Relaxed structures: Immm Na2PtO2(010) on P31c Si3N4(10-10)

3 cells of Na2PtO2(010) on 2 of Si3N4(10-10), with [100] along [1-213]; the film is strained by +1.9% and −3.1% in the plane and +0.6% along its normal. The learned potential PET-MAD placed the film on the substrate, for up to three pairs of terminations. DFT then relaxed up to 6 Å on each side of the interface, with the rest of the substrate held and the rest of the film rigid, and the same atoms of each slab alone.

The interface (96 N, 48 Na, 48 O, 24 Pt and 72 Si atoms), relaxed in r2SCAN+rVV10:
288
Lattice="5.6136 7.7442 0 -5.6136 7.7442 0 0 0 50.4" pbc="T T F"
Si -0.043 0.753 6.622
Si -0.043 8.497 6.622
N -4.016 8.797 6.764
N 1.598 8.797 6.764
N 2.188 3.832 6.899
N 2.188 11.576 6.899
N 0.08 6.882 7.113
N -1.338 9.376 7.094
N 4.275 9.376 7.094
N 0.08 14.626 7.113
Si -2.974 10.081 7.246
Si 2.639 10.081 7.246
N -2.663 6.314 7.47
N 2.951 6.314 7.47
Si -3.933 7.311 7.724
Si 1.681 7.311 7.724
Si -2.955 4.718 8.214
Si 2.658 4.718 8.214
Si -1.159 6.425 8.233
Si 4.455 6.425 8.233
N -1.267 4.861 8.909
Si -1.208 9.325 8.912
Si 4.406 9.325 8.912
N -1.267 12.605 8.909
N -2.721 10.049 9.063
N 2.893 10.049 9.063
N 0.167 2.43 9.401
N -4.028 7.73 9.394
N -1.152 7.704 9.407
N 1.585 7.73 9.394
N 4.462 7.704 9.407
N 0.167 10.174 9.401
N 1.467 4.974 9.527
N 1.467 12.718 9.527
Si -0.031 4.106 9.839
Si -0.031 11.85 9.839
Si -4.014 9.356 9.925
Si 1.6 9.355 9.925
Si -3.997 6.413 10.477
Si 1.617 6.413 10.477
Si -1.172 7.4 11.08
Si 4.442 7.4 11.08
N -2.595 6.502 11.476
N 0.223 6.506 11.499
N 3.018 6.502 11.476
N 0.223 14.25 11.499
N -0.316 3.872 11.571
N -4.083 9.431 11.646
N 1.53 9.431 11.646
N -0.316 11.616 11.571
N -1.277 8.902 11.951
N 4.337 8.902 11.951
Si -0.001 2.301 12.222
Si -0.001 10.045 12.222
Si -0.001 5.221 12.606
Si -0.001 12.966 12.606
Si -2.808 9.093 12.771
Si 2.806 9.093 12.771
Si -2.808 6.173 13.155
Si 2.806 6.173 13.155
N 1.53 5.03 13.426
N 1.53 12.774 13.426
N -1.277 5.559 13.731
N -1.277 13.303 13.731
N -3.123 7.744 13.806
N 2.491 7.744 13.806
N 0.218 2.664 13.908
N -2.589 10.372 13.929
N 0.218 10.409 13.908
N 3.025 10.372 13.929
Si 1.64 3.558 14.342
Si 1.64 11.303 14.342
Si -1.166 2.557 14.921
Si -1.166 10.301 14.921
Si -1.166 5.501 15.464
Si -2.808 7.966 15.492
Si 2.806 7.966 15.492
Si -1.166 13.245 15.464
N -1.277 8.772 15.737
N 4.337 8.772 15.737
N -1.163 3.872 16.042
N 1.644 3.872 16.042
N -2.589 6.324 16.021
N 3.025 6.324 16.021
N -1.163 11.616 16.042
N 1.644 11.616 16.042
N 0.218 6.324 16.063
N 0.218 14.068 16.063
N -4.083 8.772 16.347
N 1.53 8.772 16.347
Si -0.001 0.222 16.592
Si -3.973 5.501 16.62
Si 1.64 5.501 16.62
Si -0.001 7.966 16.592
Si 1.64 2.557 17.163
Si 1.64 10.301 17.163
Si -1.166 3.558 17.741
Si -1.166 11.303 17.741
N 0.218 2.628 18.155
N -2.589 10.409 18.176
N 0.218 10.372 18.155
N 3.024 10.409 18.176
N -0.316 7.744 18.278
N 5.298 7.744 18.278
N 1.53 5.559 18.353
N 1.53 13.303 18.353
N -1.277 5.03 18.658
N -1.277 12.774 18.658
Si -0.001 6.173 18.929
Si -0.001 13.917 18.929
Si -0.001 1.349 19.312
Si -0.001 9.093 19.312
Si -2.808 5.221 19.478
Si 2.806 5.221 19.478
Si -2.808 10.045 19.862
Si 2.806 10.045 19.862
N -4.083 8.902 20.133
N 1.53 8.902 20.133
N 4.329 9.434 20.392
N -1.259 9.439 20.461
N 2.467 11.626 20.527
N 2.549 3.884 20.553
N -2.583 6.51 20.612
N 0.216 6.524 20.608
N 3.041 6.505 20.608
N 0.223 14.263 20.614
Si -3.968 7.42 21.035
Si 1.642 7.404 21.033
Si -1.173 6.422 21.622
Si 4.443 6.455 21.62
Si -1.154 1.676 22.102
Si -2.837 4.122 22.231
Si -1.17 9.352 22.199
Si 2.85 4.124 22.266
N -1.289 4.911 22.429
N 0.239 2.515 22.598
N -1.284 12.76 22.609
N 1.658 7.657 22.719
N -3.951 7.781 22.711
N 4.456 7.811 22.678
N 3.02 10.195 22.664
N -1.215 7.704 22.764
N -2.564 10.212 22.758
N 0.179 10.038 23.02
N 1.536 4.86 23.153
Si 1.717 9.28 23.24
Si -4.019 9.422 23.2
N 1.635 12.719 23.223
Si -0.042 4.094 23.321
Si -3.912 6.566 23.946
Si -0.031 12.506 23.853
Si 1.563 6.392 23.962
Si 4.459 7.402 24.343
Si -1.121 7.386 24.48
N 0.146 14.121 24.644
Si -0.012 10.026 24.792
N -0.603 3.705 24.852
N 2.943 6.787 24.935
N -4.189 9.429 24.938
N 0.2 6.521 24.955
N 1.59 9.341 25.004
N -2.74 7.025 25.174
N -0.307 11.567 25.231
N 4.34 8.764 25.419
N -1.188 8.927 25.365
Si -0.113 2.29 25.533
Si 2.687 8.289 25.783
Si -2.865 8.75 25.765
Na -0.682 5.05 26.532
Na -0.681 13.167 26.617
O -0.026 2.584 27.217
Na 0.225 7.425 27.438
O 2.285 8.139 27.362
O -3.029 9.115 27.356
Na -1.032 10.258 27.647
Pt 1.775 3.373 27.693
Na -3.631 6.873 27.798
Na 2.695 10.376 27.788
O 1.101 5.239 27.869
Pt 2.851 6.181 28.014
Pt -0.428 0.807 28.087
O -2.162 12.05 28.24
O 4.672 6.754 28.455
Na -3.563 9.074 29.866
Na -0.598 3.055 29.998
Na 3.067 8.18 30.046
Pt -3.055 4.75 30.087
O -1.117 5.312 30.132
Na 1.129 5.588 30.139
O -3.185 6.794 30.06
Pt -1.207 7.346 30.106
O 0.752 7.874 30.12
O -1.274 9.393 30.063
Pt 0.696 9.906 30.122
O 2.687 10.452 30.093
O 0.614 11.931 30.123
Na -1.651 11.665 30.274
Na 0.186 14.185 30.261
O -0.334 2.923 32.346
Pt -0.221 0.88 32.423
Pt 1.645 3.456 32.409
Na -0.775 5.163 32.403
O 1.534 5.505 32.412
Na -3.406 6.939 32.374
Na 1.109 7.753 32.392
O 3.406 8.079 32.391
O -3.853 9.164 32.366
Na -1.564 9.475 32.371
Na 2.994 10.321 32.369
Na 0.341 12.06 32.426
Pt 3.518 6.041 32.453
O -1.983 11.736 32.48
O -0.109 14.318 32.474
Na -0.599 3.03 34.684
Pt -3.01 4.744 34.681
O -1.027 5.272 34.683
Na 1.272 5.612 34.684
O -3.121 6.794 34.685
Pt -1.139 7.325 34.681
O 0.844 7.854 34.683
Na 3.143 8.193 34.684
Na -3.554 9.031 34.683
O -1.25 9.375 34.685
Pt 0.732 9.906 34.681
O 2.715 10.435 34.683
Na -1.682 11.613 34.683
O 0.621 11.957 34.685
Na 0.189 14.194 34.683
Pt -0.203 0.871 36.964
O -0.315 2.922 36.968
Pt 1.668 3.453 36.964
Na -0.747 5.16 36.966
O 1.556 5.503 36.968
Pt 3.539 6.034 36.964
Na -3.406 6.902 36.967
Na 1.124 7.741 36.966
O 3.428 8.084 36.968
O -3.834 9.144 36.966
Na -1.535 9.483 36.967
Na 2.996 10.322 36.966
O -1.963 11.726 36.966
Na 0.336 12.065 36.967
O -0.092 14.307 36.966
Na -0.599 3.03 39.25
Pt -3.01 4.744 39.247
O -1.027 5.272 39.249
Na 1.272 5.612 39.25
Pt -1.139 7.325 39.247
O 0.844 7.854 39.249
Na 3.143 8.193 39.25
Na -3.554 9.031 39.248
Pt 0.732 9.906 39.247
O 2.715 10.435 39.249
Na -1.682 11.613 39.248
Na 0.189 14.194 39.248
O -3.121 6.794 39.251
O -1.25 9.375 39.251
O 0.621 11.957 39.251
O -0.315 2.916 41.54
Na -0.775 5.176 41.512
O 1.557 5.497 41.54
Na -3.378 6.89 41.515
Na 1.096 7.757 41.512
O 3.428 8.078 41.54
O -3.834 9.153 41.536
Na -1.507 9.472 41.515
Na 2.968 10.339 41.512
O -1.963 11.734 41.536
Na 0.364 12.053 41.515
O -0.092 14.316 41.536
Pt -0.203 0.872 41.576
Pt 1.668 3.453 41.576
Pt 3.539 6.034 41.576
Na -0.729 3.109 43.762
Pt -3.014 4.747 43.768
O -1.043 5.291 43.797
Na 1.142 5.691 43.762
O -3.115 6.783 43.811
Pt -1.143 7.329 43.768
O 0.828 7.872 43.797
Na 3.013 8.272 43.762
Na -3.431 8.964 43.758
O -1.244 9.365 43.811
Pt 0.728 9.91 43.768
O 2.7 10.454 43.797
Na -1.56 11.545 43.758
O 0.628 11.946 43.811
Na 0.311 14.126 43.758

The strained slab of Immm Na2PtO2(010) alone (48 Na, 48 O and 24 Pt atoms), relaxed in r2SCAN+rVV10:
120
Lattice="5.6136 7.7442 0 -5.6136 7.7442 0 0 0 30.24" pbc="T T F"
Pt -0.194 0.891 7.178
O -0.309 2.939 7.15
Pt 1.677 3.472 7.178
Na -0.591 5.101 7.174
O 1.562 5.52 7.15
Pt 3.548 6.053 7.178
Na -3.54 7.006 7.171
Na 1.28 7.683 7.173
O 3.433 8.102 7.15
O -3.822 9.168 7.152
Na -1.669 9.587 7.171
Na 3.151 10.264 7.174
O -1.951 11.75 7.152
Na 0.202 12.169 7.172
O -0.08 14.331 7.152
Na -0.531 3.023 9.413
Pt -2.998 4.762 9.351
O -1.017 5.3 9.394
Na 1.34 5.604 9.413
O -3.109 6.804 9.391
Pt -1.127 7.343 9.35
O 0.854 7.881 9.394
Na 3.211 8.185 9.413
Na -3.595 9.082 9.414
O -1.238 9.386 9.391
Pt 0.744 9.924 9.35
O 2.725 10.463 9.394
Na -1.723 11.663 9.415
O 0.634 11.967 9.391
Na 0.148 14.245 9.414
Pt -0.189 0.888 11.716
O -0.303 2.934 11.704
Pt 1.682 3.469 11.716
Na -0.726 5.18 11.686
O 1.568 5.515 11.704
Pt 3.553 6.051 11.716
Na -3.393 6.921 11.685
Na 1.145 7.762 11.686
O 3.439 8.096 11.704
O -3.817 9.167 11.705
Na -1.522 9.502 11.685
Na 3.016 10.343 11.686
O -1.946 11.749 11.705
Na 0.349 12.084 11.686
O -0.075 14.33 11.705
Na -0.583 3.048 13.972
Pt -2.994 4.762 13.97
O -1.011 5.29 13.971
Na 1.288 5.63 13.972
O -3.106 6.812 13.974
Pt -1.123 7.343 13.97
O 0.86 7.872 13.971
Na 3.159 8.211 13.972
Na -3.538 9.05 13.971
O -1.234 9.393 13.974
Pt 0.748 9.924 13.97
O 2.731 10.453 13.971
Na -1.666 11.631 13.971
O 0.637 11.975 13.974
Na 0.205 14.212 13.971
Pt -0.188 0.889 16.252
O -0.299 2.94 16.257
Pt 1.684 3.471 16.252
Na -0.731 5.178 16.254
O 1.572 5.521 16.257
Pt 3.555 6.052 16.252
Na -3.39 6.92 16.255
Na 1.14 7.759 16.254
O 3.444 8.102 16.257
O -3.818 9.162 16.254
Na -1.519 9.502 16.255
Na 3.011 10.34 16.254
O -1.947 11.744 16.254
Na 0.352 12.083 16.255
O -0.076 14.325 16.254
Na -0.583 3.048 18.538
Pt -2.994 4.762 18.535
O -1.011 5.29 18.537
Na 1.288 5.63 18.538
O -3.106 6.812 18.539
Pt -1.123 7.343 18.535
O 0.86 7.872 18.537
Na 3.159 8.211 18.538
Na -3.538 9.05 18.537
O -1.234 9.393 18.539
Pt 0.748 9.924 18.535
O 2.731 10.453 18.537
Na -1.666 11.631 18.537
O 0.637 11.975 18.539
Na 0.205 14.212 18.537
O -0.299 2.934 20.828
Na -0.759 5.194 20.8
O 1.573 5.515 20.828
Na -3.362 6.908 20.804
Na 1.112 7.775 20.8
O 3.444 8.096 20.828
O -3.819 9.171 20.824
Na -1.491 9.49 20.804
Na 2.984 10.357 20.8
O -1.947 11.752 20.824
Na 0.38 12.071 20.804
O -0.076 14.334 20.824
Pt -0.187 0.89 20.864
Pt 1.684 3.471 20.864
Pt 3.555 6.052 20.864
Na -0.713 3.127 23.05
Na 1.158 5.708 23.05
Na 3.029 8.29 23.05
Na -3.415 8.982 23.047
Na -1.544 11.563 23.047
Na 0.327 14.144 23.047
Pt -2.998 4.765 23.057
O -1.027 5.309 23.085
O -3.099 6.801 23.099
Pt -1.127 7.347 23.057
O 0.844 7.89 23.085
O -1.228 9.383 23.099
Pt 0.744 9.928 23.057
O 2.715 10.472 23.085
O 0.644 11.964 23.099

The interface (96 N, 48 Na, 48 O, 24 Pt and 72 Si atoms), relaxed in r2SCAN+rVV10:
288
Lattice="5.6136 7.7442 0 -5.6136 7.7442 0 0 0 51.2" pbc="T T F"
N 0.843 6.242 6.581
N 0.843 13.987 6.581
N -4.096 9.035 6.764
N 1.518 9.035 6.764
N -2.829 3.973 7.162
N 2.784 3.973 7.162
Si -4.936 7.752 7.272
Si 0.678 7.752 7.272
Si -3.775 5.329 7.464
Si 1.839 5.329 7.464
Si 1.753 2.566 7.773
Si 1.753 10.31 7.773
Si -1.454 3.574 8.431
Si -1.454 11.318 8.431
N 0.137 2.799 8.669
N 0.137 10.543 8.669
N -0.168 7.744 8.815
N 5.445 7.744 8.815
N -2.599 10.151 8.971
N 3.015 10.151 8.971
N 1.544 5.553 9.138
N 1.544 13.297 9.138
N -1.34 5.07 9.336
N -1.34 12.814 9.336
Si -0.017 6.179 9.592
Si -0.017 13.924 9.592
Si -0.034 1.431 9.86
Si -0.034 9.175 9.86
Si -2.817 5.232 10.255
Si 2.796 5.232 10.255
Si -2.828 9.982 10.621
Si 2.785 9.982 10.621
N -4.171 8.925 10.833
N 1.443 8.925 10.833
N -1.266 9.395 11.12
N 4.348 9.395 11.12
N 2.494 3.848 11.225
N 2.494 11.592 11.225
N 0.181 6.541 11.279
N 0.181 14.285 11.279
N -2.62 6.516 11.374
N 2.994 6.516 11.374
Si -4.027 7.454 11.736
Si 1.587 7.454 11.736
Si -1.166 6.429 12.321
Si 4.447 6.429 12.321
Si -1.166 1.629 12.864
Si -2.808 4.094 12.893
Si 2.806 4.094 12.893
Si -1.166 9.373 12.864
N -1.277 4.9 13.137
N -1.277 12.644 13.137
N -3.97 7.744 13.442
N -1.163 7.744 13.442
N 1.644 7.744 13.442
N 4.45 7.744 13.442
N -2.589 10.196 13.422
N 3.024 10.196 13.422
N 0.218 2.452 13.463
N 0.218 10.196 13.463
N 1.53 4.9 13.748
N 1.53 12.644 13.748
Si -0.001 4.094 13.992
Si -3.973 9.373 14.021
Si 1.64 9.373 14.021
Si -0.001 11.838 13.992
Si -3.973 6.429 14.564
Si 1.64 6.429 14.564
Si -1.166 7.431 15.142
Si 4.447 7.431 15.142
N -2.589 6.536 15.576
N 0.218 6.5 15.555
N 3.024 6.536 15.576
N 0.218 14.244 15.555
N -0.316 3.872 15.678
N -0.316 11.616 15.678
N -4.083 9.431 15.753
N 1.53 9.431 15.753
N -1.277 8.902 16.058
N 4.337 8.902 16.058
Si -0.001 2.301 16.329
Si -0.001 10.045 16.329
Si -0.001 5.221 16.713
Si -0.001 12.966 16.713
Si -2.808 9.093 16.879
Si 2.806 9.093 16.879
Si -2.808 6.173 17.262
Si 2.806 6.173 17.262
N 1.53 5.03 17.533
N 1.53 12.774 17.533
N -1.277 5.559 17.838
N -1.277 13.303 17.838
N -3.123 7.744 17.913
N 2.491 7.744 17.913
N 0.218 2.664 18.015
N -2.589 10.372 18.036
N 0.218 10.409 18.015
N 3.025 10.372 18.036
Si 1.64 3.558 18.45
Si 1.64 11.303 18.45
Si -1.166 2.557 19.028
Si -1.166 10.301 19.028
Si -1.166 5.501 19.571
Si -2.808 7.966 19.6
Si 2.806 7.966 19.6
Si -1.166 13.245 19.571
N -1.277 8.772 19.844
N 4.337 8.772 19.844
N -1.163 3.872 20.149
N 1.644 3.872 20.149
N -2.589 6.324 20.128
N 3.025 6.324 20.128
N -1.163 11.616 20.149
N 1.644 11.616 20.149
N 0.218 6.324 20.17
N 0.218 14.068 20.17
N -4.083 8.772 20.454
N 1.53 8.772 20.454
Si -0.001 0.222 20.699
Si -3.973 5.501 20.727
Si 1.64 5.501 20.727
Si -0.001 7.966 20.699
Si 1.616 2.559 21.269
Si 1.655 10.3 21.261
Si -1.137 11.267 21.826
Si -1.153 3.597 21.865
N 0.228 10.338 22.245
N 0.216 2.64 22.295
N -2.594 10.398 22.274
N 3.021 10.467 22.273
N 1.515 5.432 22.427
N -0.246 7.715 22.397
N 5.286 7.779 22.409
N -4.075 5.649 22.476
N -1.21 12.722 22.723
N -1.245 5.078 22.785
Si 0.077 6.156 23.083
Si -0.02 13.959 23.087
Si 0.037 9.071 23.407
Si -0.052 1.381 23.493
Si 2.843 5.115 23.459
Si -2.767 5.385 23.593
Si -2.835 9.968 23.933
Si 2.776 10.206 23.96
N 3.087 6.497 24.344
N -4.126 8.908 24.338
N 1.538 9.01 24.263
N -1.275 9.401 24.505
N 2.604 3.816 24.636
N 4.27 9.567 24.578
N 2.469 11.778 24.595
N -2.52 6.647 24.767
N 0.401 6.555 24.756
N 0.123 14.347 24.827
Si 1.904 7.5 25.012
Si -4.008 7.412 25.304
Si 4.185 6.514 25.666
Si -1.004 6.459 25.804
Si -2.256 11.663 26.138
Si -1.265 9.129 26.187
Si -2.719 4.269 26.254
Si 3.96 9.309 26.299
N 3.119 7.772 26.387
N -1.288 5.064 26.675
N 2.79 10.393 26.833
N -1.528 12.967 26.753
O -3.947 7.547 26.923
N -0.666 7.79 26.877
N -2.066 10.284 27.034
O -0.296 1.763 27.133
O 1.588 12.515 27.249
Na -0.182 3.715 28.312
Na 1.241 8.522 28.276
Na -3.43 9.161 28.513
Pt 1.034 14.018 28.495
Na 3.187 6.171 28.64
Na -1.609 6.528 28.618
Pt 2.438 11.166 28.626
Na -0.521 11.418 28.561
Pt 5.043 8.418 28.811
O 3.649 9.865 29.671
O 1.39 12.543 29.898
O -0.061 14.768 30.063
Pt 2.523 3.574 30.838
O 0.529 4.115 30.812
O 2.662 5.636 30.798
Pt 0.666 6.157 30.806
O 0.782 8.212 30.753
O -1.107 10.77 30.826
O -1.33 6.661 30.892
Pt -1.221 8.727 30.86
O -3.21 9.264 30.903
Na -1.821 4.367 31.009
Na 3.119 7.969 31.03
Na 0.101 1.902 31.112
Na -3.646 6.949 31.099
Na 1.182 10.452 31.057
Na -0.6 12.95 31.129
Na 0.25 3.998 33.235
Na 2.879 5.713 33.212
Na -1.623 6.558 33.245
Na 0.998 8.275 33.21
Na -0.88 10.852 33.244
O -0.196 1.732 33.322
O -2.063 4.308 33.288
O -3.938 6.886 33.336
O 3.31 7.959 33.304
Na -3.492 9.134 33.251
Pt 3.429 10.005 33.326
O 1.44 10.532 33.304
O -0.429 13.116 33.349
Pt 5.301 7.423 33.359
Pt 1.56 12.583 33.354
Na 0.081 1.837 35.556
Pt 2.491 3.55 35.554
O 0.509 4.079 35.555
Na -1.79 4.418 35.556
O 2.603 5.6 35.558
Pt 0.62 6.131 35.554
O -1.363 6.66 35.555
Na -3.662 6.999 35.556
Na 3.035 7.838 35.555
O 0.732 8.182 35.558
Pt -1.251 8.713 35.554
O -3.234 9.242 35.555
Na 1.164 10.42 35.555
O -1.14 10.763 35.558
Na -0.708 13.001 35.555
O -0.204 1.728 37.84
Na 0.228 3.966 37.838
O -2.075 4.31 37.84
Na 2.888 5.709 37.839
Na -1.643 6.547 37.838
O -3.946 6.891 37.84
Pt 5.298 7.422 37.836
O 3.315 7.951 37.838
Na 1.016 8.29 37.839
Na -3.514 9.129 37.838
Pt 3.427 10.004 37.836
O 1.444 10.532 37.838
Na -0.855 10.871 37.839
Pt 1.556 12.585 37.836
O -0.427 13.114 37.838
Na 0.081 1.837 40.122
Pt 2.491 3.55 40.119
O 0.509 4.079 40.121
Na -1.79 4.418 40.122
O 2.603 5.6 40.123
Pt 0.62 6.131 40.119
O -1.363 6.66 40.121
Na -3.662 6.999 40.122
Na 3.035 7.838 40.121
O 0.732 8.182 40.123
Pt -1.251 8.713 40.119
O -3.234 9.242 40.121
Na 1.164 10.42 40.121
O -1.14 10.763 40.123
Na -0.708 13.001 40.121
O -0.204 1.722 42.412
Na 0.256 3.982 42.384
O -2.075 4.303 42.412
Na 2.859 5.697 42.388
Na -1.615 6.564 42.384
O -3.947 6.885 42.412
Pt 5.298 7.422 42.448
O 3.316 7.959 42.408
Na 0.988 8.278 42.388
Na -3.486 9.145 42.384
Pt 3.427 10.004 42.448
O 1.445 10.541 42.408
Na -0.883 10.86 42.388
Pt 1.556 12.585 42.448
O -0.427 13.122 42.408
Na 0.21 1.916 44.634
Pt 2.495 3.554 44.64
Na -1.661 4.497 44.634
Pt 0.624 6.135 44.64
Na -3.532 7.078 44.634
Na 2.912 7.77 44.631
Pt -1.247 8.717 44.64
Na 1.041 10.351 44.631
Na -0.83 12.933 44.631
O 0.524 4.097 44.669
O 2.596 5.59 44.683
O -1.347 6.679 44.669
O 0.725 8.171 44.683
O -3.218 9.26 44.669
O -1.146 10.753 44.683
